Relaxed structures from a DFT study of these cases:
- an O vacancy with added N near the interface of amorphous Al2O3 on amorphous InGa3Zn2O8
- an O vacancy near the interface of amorphous Al2O3 on amorphous InGa3Zn2O8

They can include metastable forms and reference structures, such as a clean host or a free molecule. Learned potentials proposed many of the starting structures, and made any amorphous part.

A periodic cell (Al52Ga30In10NO157Zn20, charge +3), relaxed in r2SCAN:
270
Lattice="11 0 0 0 11 0 0 0 25.3497" pbc="T T T"
Ga 8.339 3.825 0.201
O 7.836 9.372 0.222
O 0.262 9.898 0.29
In 2.487 3.872 0.423
Zn 7.476 0.3 0.708
Zn 3.591 0.736 0.723
Ga 5.555 5.18 0.946
O 5.821 7.133 0.903
Ga 9.551 9.099 0.919
Ga 3.244 7.24 1.004
O 3.688 5.441 1.119
O 5.747 3.156 1.205
O 8.864 5.408 1.166
In 10.874 6.157 1.21
O 1.411 7.712 1.21
O 8.993 2.785 1.599
O 0.355 1.001 1.728
Zn 10.937 2.883 1.689
O 2.933 2.324 1.764
Zn 1.45 9.678 1.879
O 3.182 10.398 2.043
O 8.944 10.541 2.144
O 6.23 0.351 2.22
O 9.806 7.778 2.319
O 0.701 4.506 2.366
Ga 6.016 2.103 2.641
Zn 8.231 6.445 2.726
O 3.871 7.842 2.653
O 5.996 5.43 2.803
Ga 5.58 7.27 3.033
Ga 10.273 0.396 3.081
Zn 8.646 3.777 3.167
O 7.218 8.001 3.25
Ga 2.751 2.022 3.537
In 7.254 10.016 3.484
O 0.326 9.826 3.554
Ga 3.808 10.116 3.697
O 4.615 2.524 3.909
O 7.294 2.51 3.908
Zn 4.737 4.589 3.912
O 0.976 6.771 3.928
Ga 10.675 8.05 3.923
Ga 1.208 4.878 4.104
Zn 2.873 7.151 4.24
O 10.066 1.792 4.283
O 8.756 5.297 4.255
O 5.416 9.922 4.547
O 2.796 0.513 4.592
O 1.683 3.006 4.631
O 3.081 5.203 4.689
O 5.048 7.22 5.009
O 2.94 8.94 5.004
O 8.558 10.707 4.987
Ga 8.356 1.587 5.132
Zn 1.392 10.159 5.1
Ga 5.447 2.495 5.589
O 5.906 4.268 5.655
O 10.184 8.154 5.671
Zn 10.846 2.865 5.819
O 0.519 4.774 5.889
Ga 4.605 8.803 5.94
In 7.883 5.032 6.134
O 6.703 1.295 6.159
O 8.845 2.941 6.415
Zn 4.89 5.909 6.354
In 2.448 4 6.543
Zn 10.846 6.451 6.634
In 9.105 9.596 6.697
O 4.008 2.342 6.83
Zn 2.529 0.843 6.909
O 1.117 10.469 6.922
O 4.471 10.474 6.995
Ga 6.272 10.856 7.211
O 7.096 9.234 7.299
O 1.152 2.45 7.429
O 9.197 5.92 7.431
O 6.389 6.013 7.612
O 1.401 7.164 7.586
O 3.737 5.113 7.739
O 4.324 8.071 7.738
Ga 1.073 8.912 7.899
O 9.044 0.32 8.012
In 8.1 2.202 8.291
O 10.246 8.995 8.461
Ga 4.562 1.903 8.588
O 6.218 1.081 8.685
Zn 3.014 6.762 8.664
Ga 3.959 9.774 8.711
In 6.243 7.805 8.788
Ga 5.525 4.833 8.889
O 3.291 0.666 8.985
Ga 0.449 2.57 9.137
O 7.195 3.94 9.079
Zn 8.875 5.102 9.115
O 2.254 9.272 9.277
O 9.73 3.198 9.42
O 4.554 3.329 9.703
Ga 9.714 10.852 9.708
Ga 9.615 7.833 9.754
O 5.446 9.588 9.842
O 4.941 6.293 9.906
O 7.896 7.239 9.902
O 0.248 0.9 10.019
O 1.547 3.783 10.085
O 10.261 6.187 10.191
Zn 1.904 10.977 10.227
Zn 6.526 0.097 10.473
O 8.321 0.87 10.549
O 2.411 6.91 10.719
Ga 3.169 3.312 10.899
O 9.817 9.349 10.915
In 0.92 5.5 11.117
In 8.916 2.672 11.396
Zn 7.72 6.291 11.636
O 2.686 1.683 11.652
Ga 4.333 6.402 11.674
O 5.561 1.071 11.895
O 2.543 10.075 11.872
Ga 2.214 8.31 11.979
Zn 4.037 0.091 12.079
O 8.254 4.499 12.107
O 3.51 4.693 12.069
O 6 6.887 12.338
O 10.703 2.73 12.393
Ga 1.136 1.587 12.648
Ga 9.811 8.785 12.666
O 8.401 7.689 12.943
O 0.556 8.03 12.862
O 3.542 7.536 13
O 0.46 5.376 13.141
Ga 6.222 1.856 13.382
O 8.082 2.098 13.536
Ga 6.65 8.191 13.499
O 6.023 3.663 13.601
O 0.731 0.027 13.702
O 6.549 10.005 13.731
N 10.202 10.948 13.711
Zn 4.151 4.149 13.778
Al 7.832 4.122 13.796
Al 0.09 3.83 13.895
O 1.496 2.724 14.01
Al 0.58 6.804 14.185
O 9.809 9.713 14.292
O 9.47 3.944 14.641
Ga 9.293 1.287 14.804
O 7.468 5.606 14.764
Al 3.665 7.49 14.829
O 4.191 5.696 15.025
O 3.192 9.357 14.996
O 5.553 1.36 15.074
O 2.023 6.699 15.112
O 5.751 7.612 15.082
Al 1.784 10.461 15.14
O 10.3 7.183 15.318
Al 6.468 10.814 15.271
O 3.323 3.419 15.535
Al 5.863 5.788 15.627
Al 8.707 6.474 15.743
Al 1.562 2.509 15.81
O 0.807 4.272 15.766
Al 2.529 5.105 15.831
O 8.08 0.333 15.911
O 2.306 0.911 15.946
O 10.593 1.986 15.952
O 8.272 8.225 16.082
Al 9.976 8.869 16.085
O 0.588 9.653 16.13
Al 4.823 2.675 16.17
Al 9.883 3.632 16.448
O 5.859 4.103 16.459
O 5.692 9.802 16.454
Al 4.001 9.411 16.616
Al 6.583 8.231 16.719
O 8.999 5.177 16.942
O 3.931 7.677 16.862
O 8.161 2.826 16.956
O 6.707 6.387 17.157
Al 7.359 4.37 17.378
Al 8.012 1.178 17.522
O 4.372 1.899 17.643
O 2.583 5.31 17.57
O 2.915 10.196 17.646
O 1.631 2.566 17.738
Al 1.182 9.62 17.842
Al 2.743 1.013 17.931
Al 2.892 6.979 18.127
O 10.211 9.084 18.137
O 10.409 3.482 18.228
O 1.428 7.945 18.249
O 6.58 0.587 18.326
Al 1.274 4.334 18.403
O 6.885 8.549 18.44
O 9.432 0.799 18.491
Al 10.992 1.803 18.548
O 0.965 0.225 18.59
O 0.178 5.72 18.629
Al 7.296 6.845 18.928
Al 9.515 5.056 19.011
Al 10.798 7.42 19.006
O 7.57 4.756 19.087
O 9.039 6.856 19.098
Al 5.185 1.548 19.223
Al 6.423 10.051 19.401
Al 9.506 10.236 19.378
O 3.451 0.934 19.673
O 3.533 6.786 19.738
O 4.778 9.338 19.668
O 6.006 2.902 20.136
O 2 4.226 20.075
O 6.022 6.436 20.087
O 8.008 10.058 20.241
O 0.559 1.909 20.253
Al 1.063 0.159 20.503
Al 6.2 4.693 20.537
O 5.763 0.45 20.624
Al 4.965 7.823 20.649
O 2.171 9.733 20.597
O 9.841 4.682 20.715
O 0.226 7.494 20.715
Al 3.853 10.472 20.692
Al 3.022 5.507 20.828
O 10.511 10.337 20.783
Al 1.407 3.022 21.263
O 4.447 4.629 21.433
Al 6.616 1.798 21.497
Al 0.113 5.806 21.577
Al 1.784 8.142 21.552
O 6.299 8.561 21.645
O 1.869 6.25 21.923
O 3.654 8.14 21.908
Al 7.662 9.55 21.914
O 8.297 2.321 21.972
O 7.236 4.873 22.04
Al 8.904 4.173 22.157
O 1.087 0.401 22.298
O 2.776 2.419 22.255
O 0.535 3.998 22.4
O 3.989 10.891 22.507
Al 10.687 10.178 22.603
Al 4.193 3.388 22.681
O 9.164 9.05 22.72
O 9.864 6.005 22.818
O 7.156 0.078 22.87
O 5.678 2.445 22.857
O 0.876 8.829 23.046
Al 2.567 0.805 23.072
Al 8.506 1.342 23.469
Al 6.624 5.749 23.465
Al 9.297 7.463 23.541
Al 4.248 7.892 23.524
O 5.052 6.379 23.61
Al 5.438 10.759 23.565
O 10.015 0.473 23.885
O 9.318 3.714 23.929
O 7.635 7.095 24.029
Al 0.079 3.981 24.063
O 5.418 9.105 24.212
O 4.069 3.449 24.443
O 2.166 0.538 24.736
O 2.905 8.017 24.676
Al 5.737 2.577 24.768
O 6.676 4.522 24.812
Al 1.065 8.391 24.782
O 5.163 0.837 24.937
O 7.562 1.905 24.876
O 0.947 5.179 25.016
O 10.29 7.707 24.996
O 0.586 2.612 25.073
Al 6.653 8.157 25.087
Al 0.44 0.76 25.224

A periodic cell (Al52Ga30In10NO157Zn20, charge +2, net moment 1 μB), relaxed in r2SCAN:
270
Lattice="11 0 0 0 11 0 0 0 25.3497" pbc="T T T"
Ga 8.344 3.87 0.219
O 7.853 9.38 0.226
O 0.284 9.916 0.286
In 2.505 3.901 0.435
Zn 7.539 0.331 0.688
Zn 3.601 0.668 0.684
O 5.588 7.189 0.709
Ga 9.586 9.101 0.903
Ga 5.528 5.229 0.957
Ga 3.442 7.342 1.012
O 8.955 5.432 1.122
O 5.788 3.194 1.208
O 3.674 5.464 1.175
In 10.985 6.186 1.226
O 1.517 7.728 1.202
O 8.965 2.79 1.609
O 3.002 2.29 1.673
Zn 10.907 2.874 1.688
O 3.317 10.07 1.705
O 0.381 0.999 1.768
Zn 1.46 9.708 1.887
O 8.984 10.558 2.119
O 6.248 0.345 2.159
O 0.787 4.455 2.311
O 9.85 7.787 2.282
Ga 6.003 2.082 2.611
Zn 8.296 6.408 2.694
O 6.002 5.491 2.796
O 3.937 7.803 2.804
Ga 10.296 0.374 3.13
O 7.247 7.977 3.086
Zn 8.642 3.677 3.234
Ga 2.802 2.003 3.445
Ga 5.622 7.256 3.356
Ga 3.875 9.837 3.429
In 7.278 9.993 3.404
O 0.378 9.824 3.571
O 0.953 6.711 3.849
O 7.245 2.439 3.942
O 4.627 2.534 3.87
Zn 4.742 4.567 3.878
Ga 10.712 8.062 3.891
O 2.893 0.33 4.096
Ga 1.252 4.812 4.058
O 8.726 5.247 4.24
O 10.007 1.821 4.285
Zn 2.78 7.133 4.34
O 5.435 9.766 4.395
O 1.735 2.929 4.585
O 3.094 5.202 4.689
O 8.586 10.678 4.907
O 2.972 8.902 5.05
Zn 1.62 10.339 5.066
Ga 8.303 1.522 5.176
O 5.208 7.195 5.197
O 9.992 7.975 5.537
Ga 5.474 2.452 5.559
O 5.889 4.263 5.601
Zn 10.733 2.893 5.813
O 0.498 4.699 5.801
Ga 4.658 8.846 5.958
In 7.806 5.019 6.105
O 6.683 1.218 6.217
O 8.758 2.913 6.438
Zn 4.81 5.824 6.435
In 2.434 3.89 6.507
Zn 10.72 6.343 6.521
In 9.031 9.507 6.586
O 0.595 10.353 6.639
O 4.032 2.44 6.743
O 4.533 10.436 6.995
O 7.024 9.118 7.188
O 9.133 5.801 7.438
O 1.355 7.051 7.35
Ga 6.307 10.798 7.412
O 0.959 2.502 7.477
Zn 1.57 0.647 7.635
Ga 0.889 8.762 7.623
O 6.315 5.882 7.712
O 3.615 5.083 7.779
O 4.229 8.012 7.775
O 8.749 0.223 8.021
O 10.114 8.715 8.2
In 7.944 2.225 8.299
Ga 4.396 1.903 8.457
Zn 2.856 6.739 8.616
O 6.077 1.156 8.735
Ga 3.846 9.751 8.655
In 6.153 7.767 8.764
O 3.099 0.71 8.872
O 2.02 9.451 8.865
Ga 5.415 4.774 9.011
Ga 0.307 2.696 9.23
Zn 8.657 5.13 9.155
O 7.086 3.892 9.317
O 9.572 3.204 9.414
Ga 9.516 7.789 9.624
O 5.467 9.66 9.628
O 0.176 0.851 9.71
O 4.398 3.27 9.688
Ga 9.518 10.937 9.693
O 7.8 7.232 9.902
O 1.466 3.903 10.031
O 4.917 6.272 10.01
O 10.066 6.17 10.28
Zn 1.828 10.975 10.267
Zn 6.245 0.197 10.562
O 8.161 0.904 10.601
O 2.179 6.975 10.567
O 9.819 9.353 10.652
Ga 3.025 3.3 10.901
In 0.798 5.556 11.118
O 2.96 9.827 11.279
In 8.757 2.742 11.383
O 2.373 1.697 11.553
Zn 7.896 6.439 11.731
Ga 4.494 6.381 11.782
Ga 2.244 8.303 11.882
O 5.252 1.049 12.014
O 3.475 4.704 12.057
O 10.671 2.822 12.167
O 8.294 4.597 12.208
O 6.136 6.986 12.426
Zn 3.6 0.213 12.477
Ga 9.964 9.1 12.482
Ga 0.897 1.347 12.733
O 0.588 8.113 12.866
N 10.384 10.933 12.949
O 3.532 7.49 12.962
O 8.562 8.021 12.965
O 0.366 5.402 13.186
Ga 6.095 1.862 13.377
O 7.947 2.142 13.506
Ga 6.758 8.348 13.546
O 1.962 10.966 13.507
O 5.954 3.706 13.601
Al 10.936 3.772 13.677
Al 7.75 4.099 13.811
Zn 4.095 4.197 13.775
O 6.566 10.133 13.803
O 1.123 2.558 14.115
O 9.898 0.045 14.194
Al 0.558 6.867 14.185
O 9.454 3.655 14.693
O 7.548 5.607 14.775
Al 3.677 7.485 14.806
Ga 9.171 1.586 15.004
O 4.235 5.744 15.028
O 5.494 1.434 15.12
O 2.024 6.694 15.098
O 5.87 7.662 15.114
O 3.34 9.258 15.126
Al 2.011 10.466 15.163
Al 6.446 10.918 15.347
O 10.324 7.204 15.394
O 3.262 3.449 15.471
Al 5.912 5.851 15.622
Al 8.681 6.538 15.836
Al 1.472 2.49 15.877
O 0.791 4.284 15.931
Al 2.483 5.114 15.867
O 8.016 0.464 15.993
O 2.317 0.942 16.068
O 8.364 8.351 16.115
O 0.635 9.659 16.05
Al 4.79 2.761 16.188
O 10.607 1.957 16.288
Al 10.096 8.79 16.323
Al 10.035 3.707 16.533
O 5.871 4.18 16.476
O 5.751 9.838 16.524
Al 4.104 9.33 16.749
Al 6.673 8.304 16.751
O 9.07 5.188 16.931
O 8.167 2.854 17.022
O 4.071 7.608 16.988
O 6.893 6.442 17.112
Al 7.405 4.402 17.382
Al 7.987 1.22 17.623
O 2.638 5.306 17.602
O 2.969 10.203 17.648
O 4.393 1.989 17.678
O 1.673 2.605 17.8
Al 1.261 9.649 17.814
Al 2.773 1.05 17.936
Al 2.939 6.96 18.174
O 1.478 7.962 18.223
O 10.276 9.094 18.16
O 10.43 3.535 18.327
O 6.562 0.587 18.393
Al 1.306 4.34 18.433
O 9.422 0.811 18.544
Al 10.99 1.809 18.456
O 6.941 8.56 18.486
O 0.976 0.226 18.566
O 0.234 5.752 18.637
Al 9.571 5.082 19.044
Al 7.354 6.856 18.963
Al 10.876 7.428 19.049
O 7.613 4.814 19.088
O 9.103 6.892 19.102
Al 5.199 1.559 19.248
Al 9.536 10.266 19.404
Al 6.438 10.04 19.489
O 4.768 9.346 19.631
O 3.472 0.937 19.674
O 3.53 6.794 19.8
O 6.066 2.906 20.136
O 1.992 4.258 20.12
O 6.031 6.442 20.068
O 0.565 1.915 20.212
O 8.051 10.118 20.269
Al 1.07 0.183 20.48
Al 6.215 4.701 20.547
Al 4.976 7.834 20.634
O 2.17 9.753 20.581
O 5.761 0.455 20.67
O 9.873 4.737 20.745
O 0.286 7.494 20.748
Al 3.854 10.466 20.697
O 10.547 10.317 20.793
Al 3.036 5.506 20.881
Al 1.391 3.012 21.261
O 4.469 4.6 21.399
Al 6.654 1.803 21.508
O 6.351 8.633 21.523
Al 0.159 5.813 21.634
Al 1.821 8.175 21.577
O 3.683 8.238 21.887
Al 7.705 9.591 21.932
O 8.333 2.353 21.962
O 7.267 4.896 22.036
O 1.913 6.271 21.993
Al 8.931 4.198 22.166
O 1.09 0.446 22.274
O 2.783 2.448 22.257
O 0.532 3.991 22.416
O 3.984 10.927 22.501
Al 10.72 10.201 22.617
Al 4.213 3.397 22.679
O 9.194 9.063 22.74
O 7.193 0.126 22.863
O 5.704 2.465 22.856
O 9.884 6.016 22.854
Al 2.566 0.834 23.06
O 0.923 8.87 23.059
O 5.076 6.409 23.386
Al 8.551 1.412 23.478
Al 6.644 5.779 23.452
Al 4.282 7.923 23.492
Al 5.455 10.822 23.53
Al 9.322 7.478 23.573
O 10.032 0.495 23.891
O 9.319 3.702 23.934
O 7.644 7.128 24.042
Al 0.081 3.977 24.083
O 5.473 9.15 24.119
O 4.1 3.504 24.436
O 2.963 8.026 24.649
O 2.155 0.563 24.712
Al 5.747 2.608 24.775
O 6.684 4.588 24.825
Al 1.141 8.407 24.797
O 5.172 0.874 24.91
O 7.573 1.94 24.873
O 0.972 5.179 24.995
O 10.35 7.724 24.995
O 0.562 2.611 25.097
Al 6.642 8.207 25.073
Al 0.452 0.768 25.245

A periodic cell (Al52Ga30In10NO157Zn20, net moment 1 μB), relaxed in r2SCAN:
270
Lattice="11 0 0 0 11 0 0 0 25.3497" pbc="T T T"
Ga 8.351 3.869 0.209
O 7.847 9.362 0.226
O 0.273 9.891 0.273
In 2.502 3.889 0.42
Zn 7.534 0.316 0.698
Zn 3.592 0.665 0.676
O 5.607 7.177 0.75
Ga 9.573 9.083 0.911
Ga 5.529 5.222 0.961
Ga 3.416 7.324 1.016
O 8.932 5.433 1.136
O 5.764 3.179 1.202
O 3.669 5.452 1.162
In 10.962 6.173 1.233
O 1.494 7.711 1.2
O 8.974 2.789 1.592
O 2.974 2.281 1.672
Zn 10.919 2.856 1.675
O 3.286 10.084 1.72
O 0.353 0.974 1.75
Zn 1.432 9.698 1.889
O 8.969 10.543 2.126
O 6.253 0.34 2.176
O 0.762 4.454 2.317
O 9.842 7.783 2.306
Ga 6.011 2.083 2.613
Zn 8.278 6.399 2.72
O 5.986 5.489 2.806
O 3.909 7.801 2.795
Ga 10.277 0.368 3.142
O 7.239 7.976 3.121
Zn 8.679 3.66 3.239
Ga 5.6 7.266 3.341
Ga 3.836 9.845 3.445
Ga 2.796 2.004 3.452
In 7.271 9.995 3.451
O 0.366 9.822 3.585
O 7.26 2.449 3.927
O 4.625 2.531 3.864
Zn 4.736 4.566 3.895
O 0.937 6.715 3.865
Ga 10.691 8.064 3.933
O 2.852 0.334 4.116
Ga 1.238 4.811 4.066
O 8.724 5.232 4.248
O 9.998 1.842 4.272
Zn 2.772 7.133 4.354
O 5.406 9.758 4.391
O 1.726 2.939 4.577
O 3.08 5.202 4.676
O 8.629 10.674 4.915
O 2.943 8.913 5.049
Zn 1.587 10.347 5.116
Ga 8.293 1.515 5.185
O 5.148 7.208 5.182
Ga 5.468 2.446 5.56
O 5.888 4.26 5.609
O 10.004 7.996 5.599
Zn 10.711 2.896 5.842
O 0.494 4.703 5.811
Ga 4.621 8.858 5.976
O 6.647 1.159 6.13
In 7.806 4.996 6.127
Zn 4.805 5.838 6.434
O 8.74 2.882 6.456
In 2.421 3.887 6.522
Zn 10.733 6.346 6.575
O 4.027 2.456 6.73
In 9.091 9.559 6.668
O 0.533 10.322 6.669
O 4.521 10.459 6.99
O 7.055 9.157 7.187
O 9.152 5.748 7.426
O 1.352 7.068 7.409
Ga 6.297 10.816 7.411
O 0.952 2.491 7.458
O 6.313 5.954 7.686
Ga 0.852 8.756 7.725
Zn 1.476 0.603 7.762
O 3.607 5.106 7.757
O 4.218 8.057 7.797
O 8.809 0.259 8.058
Ga 4.409 1.944 8.446
In 8.005 2.256 8.397
O 10.104 8.785 8.379
O 6.102 1.212 8.69
Zn 2.881 6.741 8.674
Ga 3.842 9.806 8.673
In 6.177 7.821 8.768
O 3.127 0.756 8.896
O 2.004 9.558 8.869
Ga 5.452 4.828 9.006
Ga 0.339 2.764 9.225
Zn 8.682 5.25 9.204
O 7.119 3.979 9.259
O 9.616 3.283 9.436
O 5.505 9.738 9.588
O 0.232 0.902 9.675
O 4.454 3.312 9.669
Ga 9.565 10.979 9.758
O 1.567 3.97 9.907
O 7.818 7.279 9.914
Ga 9.534 7.94 9.9
O 4.881 6.321 9.983
O 10.098 6.245 10.302
Zn 1.884 0.075 10.362
O 8.182 1.043 10.535
Zn 6.265 0.278 10.552
O 2.142 7.013 10.588
Ga 3.071 3.353 10.87
O 9.805 9.509 10.887
In 0.795 5.507 11.12
O 3.01 9.854 11.289
O 2.413 1.768 11.547
In 8.869 2.8 11.466
Ga 4.465 6.422 11.777
Zn 7.889 6.493 11.778
Ga 2.203 8.361 11.902
O 5.292 1.09 12.02
O 10.825 3.197 12.033
O 3.514 4.724 12.044
O 8.254 4.654 12.19
O 6.098 7.011 12.41
Zn 3.66 0.228 12.522
Ga 0.965 1.507 12.772
N 10.316 0.508 12.938
O 8.528 8.072 12.909
Ga 9.896 9.431 12.852
O 3.497 7.51 12.964
O 0.613 8.341 12.953
O 0.513 5.564 13.19
Ga 6.194 1.893 13.374
O 1.991 0.065 13.513
O 8.038 2.193 13.46
O 5.992 3.717 13.624
Ga 6.772 8.338 13.556
Al 10.97 3.96 13.654
Al 7.815 4.129 13.83
Zn 4.126 4.181 13.764
O 6.534 10.129 13.771
O 1.216 2.788 14.072
Al 0.653 7.018 14.181
O 9.516 4.017 14.639
Ga 9.485 0.831 14.716
O 9.697 9.921 14.676
O 7.509 5.629 14.805
Al 3.73 7.508 14.811
O 4.232 5.735 15.013
O 5.494 1.414 15.082
O 5.825 7.652 15.103
O 3.42 9.309 15.082
Al 2.048 10.465 15.145
O 2.071 6.746 15.152
O 10.377 7.197 15.347
Al 6.44 10.899 15.319
O 3.289 3.447 15.467
Al 5.894 5.829 15.638
Al 8.809 6.458 15.75
Al 1.461 2.501 15.842
O 8.014 0.463 15.901
Al 2.534 5.131 15.861
O 2.323 0.954 16.045
O 10.551 1.882 15.966
O 0.86 4.264 16.12
Al 10.055 8.885 16.076
O 0.792 9.586 16.07
Al 4.794 2.728 16.155
O 8.34 8.151 16.169
Al 9.86 3.568 16.426
O 5.847 4.139 16.46
O 5.79 9.819 16.525
Al 6.663 8.227 16.746
Al 4.126 9.359 16.725
O 8.14 2.885 16.997
O 9.027 5.175 16.969
O 4.066 7.644 16.977
O 6.703 6.374 17.211
Al 7.348 4.429 17.385
Al 8.03 1.228 17.505
O 2.694 5.316 17.602
O 4.391 1.965 17.655
O 3.002 10.209 17.663
O 1.63 2.526 17.805
Al 1.27 9.613 17.795
Al 2.773 1.034 17.918
O 10.273 9.086 18.093
O 10.386 3.455 18.238
Al 1.247 4.34 18.229
Al 2.958 6.971 18.163
O 6.606 0.619 18.345
O 1.499 7.95 18.273
O 9.441 0.79 18.482
Al 0.01 1.79 18.541
O 6.931 8.552 18.478
O 0.982 0.187 18.594
O 0.193 5.736 18.572
Al 9.545 5.056 18.967
Al 7.33 6.845 18.951
Al 10.841 7.424 18.976
O 7.579 4.786 19.107
O 9.075 6.869 19.118
Al 5.215 1.566 19.213
Al 9.539 10.224 19.342
Al 6.46 10.07 19.399
O 3.491 0.944 19.67
O 4.814 9.35 19.671
O 3.559 6.801 19.789
O 1.95 4.25 20.027
O 6.042 2.914 20.133
O 6.05 6.454 20.119
O 8.046 10.075 20.24
O 0.545 1.875 20.262
Al 1.065 0.135 20.484
Al 6.224 4.705 20.53
O 5.796 0.465 20.635
O 2.196 9.737 20.595
O 9.865 4.697 20.688
O 0.271 7.486 20.694
Al 4.99 7.833 20.663
Al 3.87 10.48 20.681
Al 3.013 5.478 20.796
O 10.526 10.292 20.772
Al 1.39 3.039 21.21
O 4.444 4.598 21.384
Al 6.644 1.822 21.484
Al 0.134 5.811 21.548
Al 1.819 8.137 21.54
O 6.327 8.586 21.65
O 1.893 6.236 21.927
O 3.672 8.193 21.905
Al 7.693 9.567 21.906
O 8.325 2.336 21.967
O 7.261 4.872 22.04
Al 8.942 4.198 22.142
O 2.76 2.438 22.234
O 1.086 0.378 22.284
O 0.514 3.978 22.389
O 3.997 10.927 22.491
Al 10.709 10.157 22.595
Al 4.196 3.389 22.656
O 9.181 9.044 22.73
O 5.694 2.461 22.845
O 9.869 6.016 22.788
O 7.188 0.091 22.869
Al 2.558 0.82 23.041
O 0.901 8.811 23.043
Al 8.521 1.357 23.462
Al 6.643 5.758 23.452
O 5.069 6.379 23.461
Al 4.278 7.899 23.502
Al 5.455 10.79 23.533
Al 9.316 7.458 23.553
O 10.019 0.47 23.881
O 9.319 3.739 23.93
Al 0.084 3.966 24.059
O 7.647 7.099 24.055
O 5.438 9.136 24.171
O 4.083 3.48 24.419
O 2.151 0.555 24.701
O 2.948 8.003 24.654
Al 5.742 2.597 24.762
O 6.68 4.564 24.828
Al 1.123 8.377 24.785
O 5.17 0.861 24.906
O 7.572 1.92 24.865
O 0.96 5.165 24.994
O 10.331 7.696 24.992
O 0.555 2.596 25.078
Al 6.637 8.182 25.076
Al 0.438 0.748 25.222
